Relaxed structures from a DFT study of tricarbonyl(1,3-cyclohexadiene)ruthenium adsorbed on amorphous SiO2 with 2.1 OSiMe3 and 2.1 OH per nm²

They can include metastable forms and reference structures, such as a clean host or a free molecule. Learned potentials proposed many of the starting structures, and made any amorphous part.

A slab (C18H44O63RuSi32), relaxed in r2SCAN+rVV10 with the first 34 atoms held:
158
Lattice="12.0481 0 0 -0.1842 12.0409 0 0 0 35" pbc="T T F"
H 6.495 8.504 5
H 1.397 2.37 5.221
H 5.891 4.253 5.189
H 11.44 11.547 5.236
O 0.269 11.591 5.618
O 0.771 2.226 5.933
O 8.161 3.645 6.092
H 10.633 4.226 6.212
Si 6.606 3.958 6.436
Si 6.571 8.685 6.449
Si 0.771 0.764 6.654
O 7.192 10.182 6.744
H 2.94 4.14 6.884
Si 9.444 3.98 7.027
O 5.941 2.668 7.147
O 7.549 7.546 7.092
O 5.076 8.57 7.086
O 2.237 0.405 7.21
O 6.488 5.182 7.481
O 9.145 0.083 7.704
O 11.695 0.874 7.784
O 9.067 5.368 7.81
O 3.884 10.753 7.875
O 9.703 2.679 7.951
Si 7.654 6.183 7.968
Si 7.948 10.878 8
Si 3.326 0.06 8.346
Si 10.2 1.178 8.301
Si 4.285 9.267 8.312
O 8.806 9.659 8.647
O 2.967 8.441 8.835
O 6.863 11.426 9.101
O 5.329 9.28 9.562
O 2.308 11.819 9.685
Si 3.014 4.297 8.331
O 3.019 5.893 8.451
O 4.473 1.163 8.661
Si 5.364 2.515 8.667
O 4.383 3.745 8.989
O 1.805 3.603 9.162
O 7.325 6.428 9.535
Si 2.852 7.017 9.569
O 6.533 2.618 9.803
O 10.333 1.089 9.907
Si 9.204 9.471 10.211
O 1.409 6.78 10.27
O 10.687 10.008 10.48
O 11.735 3.253 10.559
O 4.14 7.021 10.57
Si 1.302 3.316 10.679
O 9.006 7.964 10.722
Si 7.103 11.479 10.698
O 9.043 3.165 10.783
Si 10.454 2.349 10.934
Si 4.964 8.393 10.907
Si 7.604 2.438 11.009
Si 7.664 7.078 10.972
Si 2.007 0.292 11.138
O 7.924 0.855 11.086
O 8.185 10.362 11.101
O 1.975 1.925 11.22
O 0.318 11.827 11.367
O 6.409 7.992 11.496
O 1.686 4.579 11.652
Si 1.161 6.128 11.742
O 5.84 11.255 11.682
O 3.957 9.242 11.843
Si 11.407 10.612 11.794
O 7.952 6.03 12.155
O 11.695 6.171 12.323
O 2.755 11.619 12.266
O 10.716 1.829 12.432
O 0.24 9.377 12.351
O 7.115 2.794 12.516
O 1.947 7.192 12.705
O 10.306 11.249 12.828
Si 3.357 10.267 12.941
Si 1.15 8.475 13.349
H 7.989 10.316 13.348
Si 5.947 11.232 13.325
Si 10.285 0.703 13.504
Si 8.271 6.355 13.736
O 6.2 0.705 13.836
Si 7.334 1.847 13.84
O 9.719 7.097 13.801
O 7.146 10.248 13.817
O 8.743 1.046 13.884
Si 11.235 6.564 13.861
O 2.282 9.496 13.884
O 4.571 10.658 13.925
H 4.396 4.016 14.083
H 7.1 8.253 14.166
O 7.139 7.312 14.388
O 0.118 7.815 14.398
O 8.445 5.019 14.592
H 5.444 5.328 14.636
H 7.826 4.281 14.693
O 11.193 0.77 14.818
O 11.473 5.307 14.809
C 4.814 4.499 14.971
O 7.08 2.776 15.129
H 10.759 9.663 15.19
H 4.881 8.737 15.378
H 4.253 1.34 15.544
H 3.982 4.936 15.532
H 0.532 2.642 15.649
H 1.886 3.768 15.737
H 9.252 10.405 15.736
H 1.393 11.025 15.693
Si 5.738 3.272 16.025
C 10.309 10.27 15.977
C 0.968 3.452 16.238
Si 11.18 11.898 16.209
C 4.64 1.831 16.439
Si 11.826 4.874 16.371
C 4.678 8.581 16.429
H 1.673 0.559 16.488
C 0.954 11.648 16.475
H 5.822 6.742 16.603
O 7.175 11.777 16.556
H 9.713 3.627 16.69
H 1.519 6.604 16.754
H 3.755 10.486 16.775
H 10.359 9.687 16.9
H 5.156 1.082 17.042
H 3.785 2.196 17.016
C 6.798 10.806 17.043
C 5.192 7.457 17.116
H 1.239 3.056 17.22
C 10.24 4.421 17.223
C 0.581 6.316 17.237
H -0.072 7.191 17.245
H 7.126 4.86 17.318
H 9.581 5.291 17.256
C 4.014 9.546 17.255
H 9.566 1.065 17.397
H 1.135 11.15 17.431
C 10.603 0.801 17.617
C 6.449 4.037 17.558
H 11.148 1.723 17.826
H 2.094 8.816 17.848
Ru 6.114 9.273 17.943
H 7.019 3.298 18.128
H 10.415 4.091 18.25
H 5.656 4.421 18.203
C 7.836 8.458 18.15
H 0.802 6.056 18.276
O 8.841 7.919 18.285
C 3.05 9.07 18.321
H 10.607 0.195 18.526
C 4.967 7.453 18.529
H 2.929 7.005 18.992
H 2.844 9.89 19.013
H 5.496 6.696 19.101
C 3.614 7.856 19.075
C 5.894 10.082 19.654
H 3.706 8.072 20.141
O 5.691 10.53 20.689

A slab (C18H44O63RuSi32), relaxed in r2SCAN+rVV10 with the first 34 atoms held:
158
Lattice="12.0481 0 0 -0.1842 12.0409 0 0 0 35" pbc="T T F"
H 6.495 8.504 5
H 1.397 2.37 5.221
H 5.891 4.253 5.189
H 11.44 11.547 5.236
O 0.269 11.591 5.618
O 0.771 2.226 5.933
O 8.161 3.645 6.092
H 10.633 4.226 6.212
Si 6.606 3.958 6.436
Si 6.571 8.685 6.449
Si 0.771 0.764 6.654
O 7.192 10.182 6.744
H 2.94 4.14 6.884
Si 9.444 3.98 7.027
O 5.941 2.668 7.147
O 7.549 7.546 7.092
O 5.076 8.57 7.086
O 2.237 0.405 7.21
O 6.488 5.182 7.481
O 9.145 0.083 7.704
O 11.695 0.874 7.784
O 9.067 5.368 7.81
O 3.884 10.753 7.875
O 9.703 2.679 7.951
Si 7.654 6.183 7.968
Si 7.948 10.878 8
Si 3.326 0.06 8.346
Si 10.2 1.178 8.301
Si 4.285 9.267 8.312
O 8.806 9.659 8.647
O 2.967 8.441 8.835
O 6.863 11.426 9.101
O 5.329 9.28 9.562
O 2.308 11.819 9.685
Si 3.017 4.295 8.331
O 3.026 5.892 8.46
O 4.471 1.161 8.657
Si 5.364 2.512 8.664
O 4.383 3.742 8.991
O 1.803 3.601 9.155
O 7.301 6.47 9.512
Si 2.858 7.02 9.571
O 6.54 2.61 9.784
O 10.342 1.099 9.906
Si 9.183 9.478 10.219
O 1.413 6.783 10.273
O 10.658 10.026 10.503
O 11.734 3.274 10.56
O 4.136 7.033 10.583
Si 1.303 3.316 10.672
O 9.002 7.968 10.741
Si 7.087 11.499 10.702
O 9.037 3.169 10.766
Si 10.451 2.365 10.928
Si 4.975 8.398 10.922
Si 7.598 2.445 11.004
Si 7.667 7.068 10.957
Si 1.996 0.29 11.133
O 7.937 0.863 11.083
O 8.144 10.35 11.106
O 1.968 1.924 11.216
O 0.303 11.834 11.354
O 6.409 7.948 11.53
O 1.712 4.576 11.645
Si 1.182 6.119 11.739
O 5.816 11.306 11.68
Si 11.382 10.641 11.809
O 3.987 9.25 11.875
O 7.989 5.906 12.009
O 11.717 6.123 12.333
O 2.727 11.606 12.262
O 10.731 1.847 12.425
O 0.208 9.398 12.373
O 7.058 2.826 12.479
O 1.931 7.204 12.711
O 10.297 11.287 12.849
Si 3.363 10.28 12.958
H 7.853 10.199 13.194
Si 1.132 8.489 13.346
Si 5.931 11.321 13.332
Si 10.254 0.748 13.506
Si 8.518 5.709 13.529
O 9.155 4.225 13.676
O 6.185 0.794 13.834
O 9.691 6.813 13.85
O 7.149 10.381 13.828
O 8.728 1.133 13.882
Si 7.322 1.952 13.851
H 5.048 4.694 13.893
Si 11.275 6.505 13.869
O 2.273 9.497 13.889
O 4.546 10.747 13.937
H 4.054 3.238 13.957
H 10.003 4.163 14.133
H 6.602 6.536 14.334
O 0.081 7.807 14.386
C 4.503 4.029 14.565
O 7.297 5.912 14.565
O 11.16 0.839 14.829
O 11.586 5.251 14.834
O 5.15 7.872 14.79
H 3.684 4.602 15.009
O 7.048 2.827 15.162
H 10.816 9.684 15.279
H 9.266 10.442 15.641
H 1.377 11.128 15.74
C 5.5 8.375 15.765
H 4.57 1.051 15.922
Si 5.621 3.306 15.875
C 10.295 10.327 15.991
H 0.731 2.832 16.068
Si 11.14 11.971 16.216
H 9.623 3.432 16.409
H 1.623 0.668 16.527
H 1.873 4.114 16.474
Si 11.606 4.952 16.483
H 2.603 8.734 16.52
C 0.915 11.751 16.511
O 7.184 11.8 16.6
C 4.766 1.837 16.654
C 0.898 3.688 16.725
H 9.161 5.102 16.734
H 6.419 5.454 16.843
C 9.914 4.338 16.945
H 10.262 9.794 16.946
C 6.736 10.787 16.895
H 0.888 6.959 17.043
H 3.806 2.156 17.075
C 6.034 4.511 17.23
H 11.209 7.288 17.191
H 3.635 10.868 17.221
H 3.441 6.735 17.341
H 9.496 1.091 17.412
C -0.064 6.54 17.372
Ru 5.938 9.133 17.447
H 5.362 1.411 17.465
H 1.087 11.264 17.475
C 10.54 0.854 17.629
C 2.869 8.824 17.576
C 7.618 8.263 17.71
C 3.878 9.941 17.732
H 11.062 1.787 17.844
H 0.947 3.326 17.755
H 5.137 4.712 17.822
H 6.786 4.085 17.9
O 8.592 7.679 17.873
H 9.862 4.117 18.015
C 3.417 7.497 18.125
H 1.945 9.1 18.098
H 10.562 0.24 18.534
H -0.008 6.374 18.451
C 4.813 7.675 18.678
H 2.76 7.105 18.911
C 4.622 10.055 18.948
H 5.323 6.76 18.958
H 4.893 11.008 19.387
C 5.123 8.836 19.464
H 5.783 8.814 20.323

A slab (C18H44O63RuSi32), relaxed in r2SCAN+rVV10 with the first 34 atoms held:
158
Lattice="12.0481 0 0 -0.1842 12.0409 0 0 0 35" pbc="T T F"
H 6.495 8.504 5
H 1.397 2.37 5.221
H 5.891 4.253 5.189
H 11.44 11.547 5.236
O 0.269 11.591 5.618
O 0.771 2.226 5.933
O 8.161 3.645 6.092
H 10.633 4.226 6.212
Si 6.606 3.958 6.436
Si 6.571 8.685 6.449
Si 0.771 0.764 6.654
O 7.192 10.182 6.744
H 2.94 4.14 6.884
Si 9.444 3.98 7.027
O 5.941 2.668 7.147
O 7.549 7.546 7.092
O 5.076 8.57 7.086
O 2.237 0.405 7.21
O 6.488 5.182 7.481
O 9.145 0.083 7.704
O 11.695 0.874 7.784
O 9.067 5.368 7.81
O 3.884 10.753 7.875
O 9.703 2.679 7.951
Si 7.654 6.183 7.968
Si 7.948 10.878 8
Si 3.326 0.06 8.346
Si 10.2 1.178 8.301
Si 4.285 9.267 8.312
O 8.806 9.659 8.647
O 2.967 8.441 8.835
O 6.863 11.426 9.101
O 5.329 9.28 9.562
O 2.308 11.819 9.685
Si 3.012 4.296 8.331
O 3.009 5.892 8.453
O 4.472 1.164 8.661
Si 5.365 2.515 8.669
O 4.384 3.747 8.988
O 1.806 3.599 9.163
O 7.322 6.431 9.531
Si 2.849 7.017 9.57
O 6.528 2.614 9.813
O 10.329 1.088 9.907
Si 9.207 9.471 10.21
O 1.408 6.786 10.276
O 10.688 10.014 10.481
O 11.732 3.249 10.557
O 4.142 7.016 10.565
Si 1.299 3.315 10.679
O 9.01 7.962 10.717
Si 7.104 11.473 10.7
O 9.038 3.161 10.788
Si 10.451 2.347 10.934
Si 4.966 8.388 10.903
Si 7.601 2.432 11.02
Si 7.667 7.077 10.966
Si 2.01 0.293 11.139
O 7.922 0.849 11.093
O 8.189 10.36 11.101
O 1.976 1.927 11.222
O 0.319 11.832 11.369
O 6.412 7.991 11.492
O 1.676 4.58 11.652
Si 1.151 6.129 11.745
O 5.848 11.241 11.69
O 3.951 9.234 11.833
Si 11.41 10.616 11.795
O 7.957 6.018 12.137
O 11.684 6.177 12.322
O 0.249 9.379 12.338
O 2.76 11.617 12.265
O 10.715 1.828 12.432
O 7.118 2.778 12.532
O 1.938 7.186 12.716
O 10.317 11.249 12.84
Si 3.36 10.259 12.933
Si 1.144 8.476 13.348
Si 5.96 11.211 13.333
H 8.012 10.312 13.393
Si 10.301 0.706 13.515
Si 8.253 6.345 13.723
O 9.699 7.093 13.799
O 7.157 10.23 13.836
O 6.226 0.677 13.858
O 8.762 1.046 13.912
Si 7.344 1.834 13.858
Si 11.218 6.572 13.859
O 2.283 9.493 13.879
O 4.577 10.636 13.918
H 7.063 8.239 14.122
O 7.099 7.297 14.341
H 4.578 4.41 14.403
O 0.096 7.831 14.391
O 8.425 5.007 14.575
H 7.783 4.294 14.701
O 11.227 0.783 14.817
O 11.472 5.32 14.809
O 7.078 2.756 15.148
H 4.069 1.565 15.315
H 5.658 5.48 15.303
H 10.69 9.668 15.252
C 4.969 4.638 15.399
H 1.413 11.032 15.589
H 0.669 2.717 15.68
H 1.946 3.931 15.779
H 4.901 7.662 15.755
H 9.228 10.509 15.783
H 4.129 4.972 16.016
C 10.279 10.325 16.021
H 4.054 10.037 16.078
Si 5.786 3.149 16.157
Si 11.227 11.914 16.209
C 4.568 1.748 16.269
C 1.044 3.557 16.27
Si 11.807 4.899 16.379
C 0.999 11.599 16.425
H 1.741 0.494 16.508
H 5.033 0.815 16.59
H 9.777 3.509 16.608
C 4.636 8.04 16.735
H 1.364 6.745 16.84
C 4.165 9.362 16.916
H 3.799 2.015 17
O 8.595 7.57 17.049
H 10.303 9.77 16.963
O 7.211 11.877 17
C 10.227 4.332 17.168
H 9.512 5.156 17.171
H 1.328 3.184 17.258
C 0.43 6.388 17.282
H 11.763 7.214 17.261
C 7.677 8.201 17.317
C 6.808 10.854 17.339
H 1.18 11.019 17.335
H 9.701 1.13 17.482
C 10.741 0.841 17.646
H 7.26 4.36 17.721
H 11.319 1.748 17.828
C 6.544 3.538 17.805
H 5.403 6.37 17.848
Ru 6.126 9.158 17.9
C 4.888 7.32 17.953
H 7.078 2.671 18.202
H 10.379 4.004 18.2
H 0.622 6.141 18.33
C 4.008 9.77 18.276
H 3.806 10.825 18.439
H 5.78 3.825 18.531
H 10.777 0.232 18.553
H 3.06 6.7 18.881
C 3.887 7.391 19.086
H 2.271 8.846 19.107
C 3.357 8.822 19.262
C 6.562 9.222 19.752
H 4.36 7.041 20.006
H 3.53 9.177 20.279
O 6.747 9.25 20.884

A slab (C18H44O63RuSi32), relaxed in r2SCAN+rVV10 with the first 34 atoms held:
158
Lattice="12.0481 0 0 -0.1842 12.0409 0 0 0 35" pbc="T T F"
H 6.495 8.504 5
H 1.397 2.37 5.221
H 5.891 4.253 5.189
H 11.44 11.547 5.236
O 0.269 11.591 5.618
O 0.771 2.226 5.933
O 8.161 3.645 6.092
H 10.633 4.226 6.212
Si 6.606 3.958 6.436
Si 6.571 8.685 6.449
Si 0.771 0.764 6.654
O 7.192 10.182 6.744
H 2.94 4.14 6.884
Si 9.444 3.98 7.027
O 5.941 2.668 7.147
O 7.549 7.546 7.092
O 5.076 8.57 7.086
O 2.237 0.405 7.21
O 6.488 5.182 7.481
O 9.145 0.083 7.704
O 11.695 0.874 7.784
O 9.067 5.368 7.81
O 3.884 10.753 7.875
O 9.703 2.679 7.951
Si 7.654 6.183 7.968
Si 7.948 10.878 8
Si 3.326 0.06 8.346
Si 10.2 1.178 8.301
Si 4.285 9.267 8.312
O 8.806 9.659 8.647
O 2.967 8.441 8.835
O 6.863 11.426 9.101
O 5.329 9.28 9.562
O 2.308 11.819 9.685
Si 3.017 4.296 8.331
O 3.036 5.893 8.456
O 4.472 1.16 8.657
Si 5.365 2.511 8.664
O 4.381 3.739 8.992
O 1.801 3.609 9.157
O 7.3 6.469 9.512
Si 2.862 7.019 9.568
O 6.539 2.611 9.786
O 10.34 1.099 9.907
Si 9.18 9.477 10.219
O 1.415 6.781 10.263
O 10.657 10.023 10.498
O 11.731 3.271 10.562
O 4.136 7.033 10.584
Si 1.3 3.318 10.674
O 9.002 7.968 10.742
Si 7.085 11.5 10.702
O 9.036 3.169 10.771
Si 10.448 2.362 10.932
Si 4.975 8.398 10.923
Si 7.596 2.445 11.007
Si 7.668 7.066 10.957
Si 1.992 0.292 11.131
O 7.937 0.864 11.083
O 8.139 10.349 11.106
O 1.967 1.926 11.214
O 0.297 11.84 11.346
O 6.409 7.945 11.53
O 1.702 4.579 11.648
Si 1.175 6.124 11.73
O 5.813 11.316 11.681
Si 11.381 10.643 11.802
O 3.986 9.254 11.871
O 7.995 5.9 12.004
O 11.703 6.145 12.307
O 2.717 11.604 12.262
O 10.727 1.845 12.43
O 0.212 9.406 12.37
O 7.055 2.827 12.482
O 1.923 7.204 12.706
O 10.289 11.285 12.836
Si 3.359 10.279 12.956
H 7.837 10.196 13.19
Si 1.129 8.491 13.344
Si 5.922 11.332 13.333
Si 10.243 0.739 13.503
Si 8.521 5.698 13.525
O 9.159 4.216 13.683
O 6.17 0.803 13.842
O 7.143 10.395 13.829
O 8.716 1.122 13.876
Si 7.317 1.952 13.855
H 5.103 4.595 13.85
Si 11.277 6.505 13.854
O 9.692 6.797 13.859
O 2.274 9.492 13.89
O 4.54 10.752 13.935
H 10.024 4.16 14.108
H 3.884 3.381 14.223
H 6.542 6.437 14.241
O 0.072 7.81 14.379
O 7.289 5.912 14.546
O 5.096 7.82 14.56
C 4.544 4.133 14.665
O 11.141 0.81 14.834
O 11.621 5.234 14.785
H 3.911 4.906 15.111
O 7.064 2.827 15.17
H 10.628 9.667 15.193
C 5.419 8.235 15.584
H 9.113 10.475 15.602
H 1.28 11.073 15.697
H 0.659 2.658 15.837
Si 5.683 3.36 15.933
C 10.142 10.307 15.931
H 4.568 1.138 16.02
H 1.949 3.828 16.118
Si 11.052 11.906 16.206
Si 11.777 4.86 16.407
C 0.975 3.486 16.477
H 9.711 3.473 16.459
C 0.808 11.59 16.536
H 1.546 0.474 16.713
C 4.799 1.927 16.739
O 6.908 11.687 16.667
H 9.376 5.159 16.85
H 6.692 5.423 16.859
H 1.257 6.748 16.886
H 3.063 9.518 16.926
H 10.098 9.744 16.868
C 6.51 10.63 16.859
C 10.091 4.346 16.995
H 3.856 2.276 17.172
H 11.635 7.185 17.248
C 6.206 4.54 17.272
C 0.32 6.377 17.311
Ru 5.853 8.896 17.311
H 9.421 1.07 17.37
O 8.586 7.521 17.416
C 7.556 8.022 17.355
H 0.924 10.957 17.42
H 5.398 1.492 17.542
H 1.105 3.102 17.492
C 10.451 0.796 17.613
C 3.751 9.458 17.764
H 10.997 1.709 17.853
H 5.336 4.86 17.854
H 3.552 7.247 17.902
H 6.905 4.052 17.956
H 10.097 4.101 18.06
H 3.74 11.559 18.147
C 4.03 8.146 18.273
H 0.487 6.159 18.368
H 10.427 0.172 18.511
C 3.713 10.63 18.72
C 5.096 8.081 19.202
H 2.754 10.627 19.253
C 5.729 9.334 19.489
H 5.471 7.13 19.562
H 5.508 11.457 19.63
C 4.879 10.568 19.718
H 6.645 9.286 20.07
H 4.505 10.557 20.748
